Relaxed structures from a DFT study of an O vacancy near the interface of amorphous Al2O3 on amorphous InGa3Zn2O8

They can include metastable forms and reference structures, such as a clean host or a free molecule. Learned potentials proposed many of the starting structures, and made any amorphous part.

A periodic cell (Al104Ga60In20O315Zn40, charge +1, net moment 1 μB), relaxed in HSE06:
539
Lattice="11 11 0 -11 11 0 0 0 25.3497" pbc="T T T"
Ga -2.622 3.941 0.213
O -3.123 9.372 0.218
O 7.869 9.367 0.221
Ga -2.613 14.924 0.214
O 0.291 9.899 0.265
O 0.287 20.908 0.283
In 2.538 3.91 0.407
In 2.544 14.881 0.392
O -5.38 7.178 0.684
O 5.612 7.197 0.698
Zn -3.46 11.321 0.696
Zn 7.531 11.307 0.689
Zn -7.391 11.698 0.674
Zn 3.606 11.667 0.664
Ga -1.408 9.093 0.918
Ga 5.551 16.23 0.936
Ga -1.414 20.088 0.923
Ga 3.462 7.343 0.981
Ga -5.45 16.246 0.955
Ga 3.439 18.313 0.974
O -2.043 5.495 1.134
O 3.693 5.474 1.128
O 3.694 16.449 1.112
In -0.015 6.198 1.222
O 1.528 7.719 1.171
O -5.21 14.203 1.199
O 5.794 14.179 1.187
O -2.051 16.48 1.15
In -0.022 17.185 1.239
O 1.517 18.713 1.183
O -2.019 2.865 1.597
O -1.994 13.85 1.592
Zn -0.049 13.876 1.646
O 0.345 1.01 1.737
Zn -0.073 2.895 1.652
O -7.721 10.142 1.744
O 3.287 10.117 1.748
O 0.357 11.987 1.732
O -8.027 13.317 1.674
O 2.979 13.291 1.665
Zn -9.556 9.684 1.892
Zn 1.44 9.696 1.886
O -2.016 10.548 2.135
O 8.976 10.545 2.14
O 6.27 11.345 2.18
O -4.716 11.372 2.191
O 0.748 4.496 2.328
O -1.121 7.806 2.318
O 0.738 15.478 2.344
O -1.133 18.799 2.32
Ga -4.959 13.116 2.617
Ga 6.036 13.089 2.604
O -7.066 7.812 2.724
O -5.01 5.504 2.771
Zn -2.69 6.419 2.751
O 3.937 7.818 2.764
O -5.016 16.526 2.796
Zn -2.703 17.418 2.76
O -3.756 8.004 3.071
O 7.243 8 3.114
Ga -0.711 11.394 3.125
Ga 10.291 11.388 3.12
Zn -2.346 3.673 3.27
Ga -5.387 7.284 3.288
Zn -2.3 14.687 3.256
Ga 5.612 7.295 3.358
Ga -7.156 9.905 3.45
Ga 2.819 13.005 3.446
Ga 3.846 9.874 3.463
In -3.72 10.008 3.451
In 7.276 10.008 3.459
Ga -8.19 13.031 3.455
O 0.37 9.847 3.592
O 0.364 20.839 3.586
O 4.644 13.532 3.846
O 0.929 6.743 3.899
O 7.27 13.428 3.934
O -3.717 13.484 3.923
O -6.36 13.56 3.855
Zn -6.247 15.596 3.904
Zn 4.757 15.57 3.878
O 0.927 17.726 3.887
Ga -0.304 8.096 3.959
Ga -0.305 19.082 3.957
Ga 1.245 4.833 4.069
O 2.86 11.35 4.144
O -8.143 11.374 4.148
Ga 1.249 15.817 4.077
Zn 2.788 18.134 4.236
O -1.007 1.811 4.292
O -2.324 5.241 4.293
Zn 2.786 7.142 4.284
O -1.003 12.832 4.288
O -2.307 16.245 4.301
O 5.413 9.742 4.399
O -5.587 9.754 4.371
O 1.739 2.969 4.57
O 1.76 13.95 4.567
O 3.092 16.214 4.648
O 3.082 5.222 4.666
O -2.408 10.683 4.94
O -8.062 8.912 4.967
O 2.948 8.909 5.029
O 8.58 10.654 4.966
O -5.86 7.206 5.111
Zn -9.414 10.331 5.11
Zn 1.591 10.329 5.127
O 5.141 7.204 5.184
Ga -2.722 12.528 5.188
Ga 8.292 12.502 5.21
O -0.985 8.039 5.638
Ga 5.459 13.444 5.553
Ga -5.565 13.473 5.566
O 5.878 15.248 5.602
O -5.126 15.274 5.633
O -0.99 19.009 5.629
Zn -0.322 2.917 5.848
O 0.494 4.709 5.808
O 0.502 15.68 5.815
Ga -6.414 8.824 5.92
Zn -0.33 13.898 5.871
Ga 4.598 8.832 5.98
O -4.398 12.167 6.073
O 6.627 12.161 6.133
In -3.227 4.978 6.182
In -3.215 15.962 6.181
Zn 4.761 16.854 6.369
O -2.267 2.854 6.487
In 2.406 3.881 6.514
Zn 4.777 5.857 6.464
O -2.287 13.859 6.493
In 2.415 14.827 6.503
Zn -0.282 6.342 6.571
Zn -0.293 17.313 6.574
In 9.058 9.532 6.698
In -1.908 9.592 6.69
O 0.568 10.286 6.712
O 4.026 13.414 6.731
O -6.993 13.451 6.739
O 0.57 21.282 6.699
O -6.511 10.423 6.938
O 4.515 10.417 7.004
O -3.931 9.188 7.201
O 7.047 9.147 7.261
Ga -4.746 10.818 7.303
O 0.93 2.493 7.448
O -1.855 5.742 7.448
Ga 6.287 10.803 7.372
O 0.926 13.46 7.451
O -1.866 16.721 7.467
O 1.277 18.041 7.479
O -4.724 6.001 7.614
O 1.245 7.059 7.554
O -6.819 8.015 7.704
Zn -9.543 11.621 7.731
O 3.605 16.06 7.702
O -4.742 16.979 7.731
O 3.561 5.094 7.755
O 4.182 8.022 7.812
Ga 0.817 8.763 7.82
Zn 1.479 11.595 7.785
Ga 0.812 19.735 7.777
O 8.828 11.239 8.07
O -2.152 11.279 8.052
Ga -6.61 12.905 8.444
Ga 4.42 12.891 8.44
O -0.929 8.93 8.534
In -2.995 13.202 8.476
In 8.006 13.197 8.453
O -0.938 19.809 8.463
Ga -7.187 9.748 8.598
Zn 2.82 6.684 8.744
In -4.859 7.815 8.71
Ga 3.835 9.763 8.677
O -4.92 12.141 8.655
O 6.099 12.136 8.706
Zn 2.837 17.673 8.659
In 6.118 7.801 8.83
O -8.987 9.458 8.917
O 2.016 9.512 8.941
O -7.902 11.704 8.852
O 3.125 11.721 8.903
Ga 5.4 15.812 8.882
O -3.917 3.976 9.023
Ga -5.584 15.812 9.015
O -3.918 14.95 9.134
Ga 0.348 2.75 9.217
Zn -2.244 5.094 9.187
Ga 0.323 13.72 9.222
Zn -2.277 16.096 9.226
O -1.384 3.209 9.512
O -1.396 14.192 9.536
O -5.597 9.644 9.581
O 4.457 14.284 9.631
O 0.221 0.877 9.682
O 5.427 9.675 9.675
Ga -1.409 10.897 9.742
O 0.238 11.855 9.702
O -6.564 14.27 9.659
Ga 9.566 10.928 9.768
O 1.563 14.938 9.841
O 1.569 3.964 9.88
O -6.208 6.28 9.891
Ga -1.573 18.881 9.913
O -3.287 7.385 9.968
Ga -1.56 7.939 9.951
O -3.288 18.287 10.028
O 4.783 6.241 10.065
Zn -9.131 11.016 10.323
O -1.054 6.237 10.4
Zn 1.898 11.028 10.388
O -1.021 17.202 10.399
Zn -4.73 11.174 10.464
O -2.8 11.946 10.549
Zn 6.27 11.224 10.574
O 8.195 11.99 10.555
O 2.046 17.861 10.619
O 1.991 6.921 10.678
Ga 3.049 14.327 10.8
Ga 3.046 3.351 10.856
O -1.235 9.486 11.036
O -1.221 20.459 10.957
In 0.647 5.431 11.201
In 0.668 16.372 11.174
O -8.137 9.789 11.358
O 2.914 9.782 11.398
O -8.578 12.737 11.527
O 2.42 12.755 11.539
In -1.888 2.583 11.64
Zn -3.133 6.266 11.657
In -1.943 13.522 11.692
Ga 4.398 17.315 11.68
Zn -3.145 17.218 11.804
Ga 4.436 6.248 11.895
Ga 2.123 19.241 11.858
O -0.079 3.599 12.004
Ga 2.159 8.253 11.968
O -0.071 14.477 11.995
O 3.541 15.634 12.025
O -2.844 4.419 12.124
O -5.641 11.786 12.051
O 5.308 12.022 12.08
O 3.598 4.532 12.161
O -2.847 15.342 12.249
O -4.941 6.805 12.336
O 6.084 6.748 12.549
Zn -7.381 11.143 12.495
Zn 3.679 11.13 12.538
O -0.699 1.154 12.812
Ga 1.085 1.552 12.832
Ga 1.082 12.567 12.845
Ga -1.164 20.064 12.796
O -2.506 7.81 12.942
Ga -1.194 9.131 12.891
O -0.703 12.083 12.922
O 3.5 18.458 12.877
O -2.514 18.822 12.928
O 3.472 7.439 13.011
O 0.594 19.262 12.994
O 0.562 8.354 13.08
O 0.536 16.6 13.307
O 0.552 5.678 13.375
Ga -4.278 8.1 13.447
Ga 6.175 12.858 13.424
Ga 6.754 8.175 13.585
O -9.046 11.084 13.555
O 1.989 11.104 13.551
Ga -4.672 11.942 13.599
O 8.01 13.091 13.586
Al 0.029 4.055 13.727
O -3.071 12.967 13.676
O 5.984 14.674 13.746
Al 0.008 14.997 13.704
Al -3.178 4.087 13.82
O -4.179 9.98 13.793
O 6.555 9.97 13.783
Zn 4.08 15.108 13.757
Zn -6.868 14.805 13.879
Al -3.205 14.975 13.953
O 1.313 2.883 14.055
O 1.289 13.863 14.109
O -4.999 15.005 14.146
O 9.763 10.062 14.333
Al 0.653 18.01 14.303
Al 0.558 7.101 14.365
O -1.406 10.023 14.529
Ga 9.445 11.974 14.547
O -1.498 3.96 14.588
O -1.459 14.806 14.638
O -3.474 5.652 14.741
Al -7.263 7.489 14.659
Ga -1.502 12.044 14.668
O 4.049 5.681 14.947
Al 3.717 7.479 14.87
O -3.317 16.586 14.898
O -5.283 7.599 15.002
O 4.212 16.713 14.997
O 5.81 7.475 15.119
O -7.635 9.263 15.07
O 3.414 9.303 15.097
O 5.551 12.331 15.129
Al -8.983 10.493 15.181
Al 2.085 10.507 15.169
Al -5.13 16.55 15.158
O 2.122 17.802 15.215
O 1.979 6.885 15.342
Al 6.52 10.8 15.306
O -0.673 18.3 15.388
Al -5.095 5.736 15.525
O -0.803 7.348 15.472
Al -3.658 10.01 15.478
O 3.353 14.436 15.503
O 3.164 3.495 15.617
Al 2.381 5.189 15.726
Al 1.462 2.519 15.833
Al -1.014 20.044 15.81
O -0.424 1.908 15.876
Al -2.406 6.591 15.891
O 8.111 11.374 15.878
Al 1.51 13.544 15.886
Al 2.602 16.153 15.893
O 0.745 9.692 16.036
O -2.808 11.417 16.029
O -0.38 12.903 16.017
Al -2.27 17.58 15.973
O 0.772 4.315 16.067
O 8.316 8.396 16.053
O -2.908 8.457 16.071
Al -0.966 9.068 16.068
O -8.665 11.986 16.054
O 2.371 11.991 16.061
O 0.678 20.7 16.067
Al 4.856 13.694 16.155
O 0.96 15.312 16.169
Al -1.12 3.578 16.375
O -5.149 9.809 16.428
O 5.791 9.759 16.5
Al -1.137 14.565 16.466
O 5.888 15.143 16.475
Al -6.841 9.471 16.636
Al 4.131 9.351 16.737
Al 6.671 8.192 16.751
O -5.294 15.549 16.772
O -1.964 5.168 16.922
Al -4.741 8.107 16.911
O -2.818 2.846 16.976
O 4.077 7.631 16.972
O -2.934 13.97 16.953
Al -6.815 14.769 17.046
O -1.811 16.181 17.002
O -4.137 6.397 17.07
O -6.626 7.784 17.172
O -3.83 17.505 17.225
Al -3.599 4.373 17.376
Al -3.601 15.606 17.378
O 2.85 5.148 17.539
Al 8.08 12.175 17.466
Al -3.032 12.319 17.542
O -8.006 10.239 17.588
O 2.988 10.221 17.637
O 2.812 16.386 17.62
O 4.443 12.975 17.667
O 1.616 2.562 17.786
Al 1.264 9.647 17.768
O 1.684 13.55 17.832
Al 1.217 20.631 17.802
Al -8.23 12.054 17.937
Al 2.819 12.062 17.921
O -6.691 13.261 17.854
O -0.741 9.15 18.042
Al 2.962 6.945 18.117
O -0.597 3.471 18.225
O 1.507 7.957 18.191
Al 1.334 15.381 18.235
Al 3.089 18.04 18.194
O 1.61 18.975 18.217
Al 1.225 4.298 18.277
O -4.457 11.641 18.339
O 6.649 11.61 18.323
O -0.577 14.468 18.251
O -0.598 20.118 18.257
O 0.267 5.751 18.521
O -4.115 8.503 18.524
O 6.967 8.593 18.486
O 9.483 11.789 18.474
O -1.589 11.889 18.519
Al 0.033 12.822 18.549
Al 0.014 1.796 18.558
O -9.959 11.239 18.601
O 0.963 11.197 18.592
O 0.29 16.757 18.615
Al -1.414 5.073 18.917
Al -0.12 7.446 18.922
Al -3.612 6.836 18.987
O -1.867 6.888 18.999
Al -1.373 16.079 18.976
Al -3.539 17.926 18.994
Al -0.057 18.456 18.993
O -3.39 4.832 19.07
O -3.334 15.819 19.129
Al 5.27 12.563 19.21
O -1.81 17.902 19.168
Al -1.436 10.31 19.327
Al -5.776 12.6 19.274
Al -4.541 10.096 19.434
Al 6.495 10.082 19.413
Al 9.587 10.242 19.389
O 4.828 9.365 19.639
O 3.571 6.766 19.725
O -6.174 9.379 19.699
O -7.475 11.896 19.672
O 3.531 11.939 19.653
O 3.626 17.824 19.832
O 1.98 4.26 20.018
O 2.018 15.268 20.038
O -4.907 6.446 20.124
O 6.097 6.48 20.07
O 6.108 13.919 20.122
O -2.925 10.087 20.203
O 8.084 10.107 20.248
O -4.911 13.955 20.155
O 0.577 1.916 20.259
O 0.596 12.892 20.264
Al -9.906 11.171 20.502
Al 1.085 11.15 20.479
Al -4.685 15.743 20.51
O -1.116 4.754 20.647
O 0.299 7.506 20.637
Al 5.035 7.849 20.622
O -8.817 9.747 20.602
O 2.209 9.742 20.57
O 5.839 11.477 20.621
Al 6.242 15.7 20.552
Al -5.957 7.853 20.677
Al -7.148 10.444 20.718
Al 3.884 10.476 20.661
O -5.137 11.51 20.665
O -1.064 15.711 20.702
O 0.356 18.504 20.711
Al 3.043 5.497 20.803
O -0.458 10.318 20.762
Al 3.063 16.495 20.821
O -0.457 21.379 20.822
Al 1.413 3.063 21.231
Al 1.433 14.062 21.209
O 4.473 4.625 21.375
O 4.488 15.583 21.383
Al 0.142 5.851 21.52
Al 1.834 8.156 21.521
Al 6.702 12.822 21.48
Al -4.303 12.87 21.499
O -4.612 8.616 21.614
O 6.364 8.623 21.59
Al 0.195 16.831 21.555
Al 1.854 19.162 21.568
O 1.896 6.255 21.898
O 3.699 8.178 21.855
O -7.289 8.279 21.904
Al -3.265 9.61 21.889
Al 7.73 9.589 21.904
O -3.699 4.884 22.035
O -2.629 13.371 21.987
O 8.374 13.361 21.972
O -3.688 15.91 22.037
O 1.958 17.259 21.954
Al -2.006 4.236 22.138
O 2.795 13.432 22.226
O -8.21 13.491 22.244
Al -2.005 15.242 22.151
O -9.866 11.43 22.289
O 1.117 11.373 22.272
O 0.488 3.999 22.371
O 0.579 15.004 22.401
O 4.019 10.925 22.464
O -6.977 10.972 22.493
Al -0.266 10.176 22.588
Al 4.236 14.367 22.645
Al -0.256 21.2 22.617
O -1.119 6.056 22.749
O -1.788 9.068 22.713
Al -6.756 14.426 22.656
O -1.788 20.067 22.731
O 7.22 11.117 22.846
O 5.732 13.446 22.833
O -1.082 17.045 22.782
O -3.766 11.114 22.872
O -5.266 13.492 22.855
O 0.918 8.813 23.022
Al 2.585 11.818 23.028
Al -8.404 11.869 23.055
O 0.928 19.849 23.057
Al -4.33 5.782 23.437
O -5.892 6.427 23.375
O 5.108 6.406 23.416
Al -4.324 16.779 23.449
Al -1.659 7.487 23.544
Al -6.69 7.939 23.497
Al 4.308 7.919 23.466
Al -5.507 10.831 23.519
Al 5.484 10.816 23.5
Al -2.444 12.381 23.471
Al 8.553 12.378 23.463
Al -1.646 18.482 23.549
O -1.66 3.793 23.937
O -0.946 11.487 23.869
O 10.051 11.493 23.881
O -1.641 14.781 23.939
O -3.325 7.122 24.032
O -3.321 18.123 24.032
Al 0.105 3.98 24.058
O -5.522 9.17 24.148
O 5.479 9.153 24.119
Al 0.123 14.979 24.061
O -6.884 14.5 24.416
O 4.124 14.474 24.401
O 2.981 8.031 24.624
O 2.973 19.024 24.641
O -8.829 11.583 24.702
O 2.173 11.552 24.682
O -4.297 4.593 24.819
Al 1.148 8.393 24.772
Al -5.22 13.617 24.767
Al 5.782 13.589 24.757
O -4.288 15.595 24.831
Al 1.139 19.399 24.792
O -5.803 11.884 24.902
O 5.191 11.858 24.89
O -3.395 12.934 24.869
O 7.599 12.918 24.861
O 0.987 5.166 24.995
O -0.643 7.712 24.981
Al 6.661 8.198 25.047
O 0.989 16.156 25.024
O -0.645 18.715 24.996
O 0.574 2.611 25.065
Al -4.333 8.202 25.053
O 0.595 13.598 25.061
Al 0.461 0.768 25.227
Al 0.463 11.755 25.211
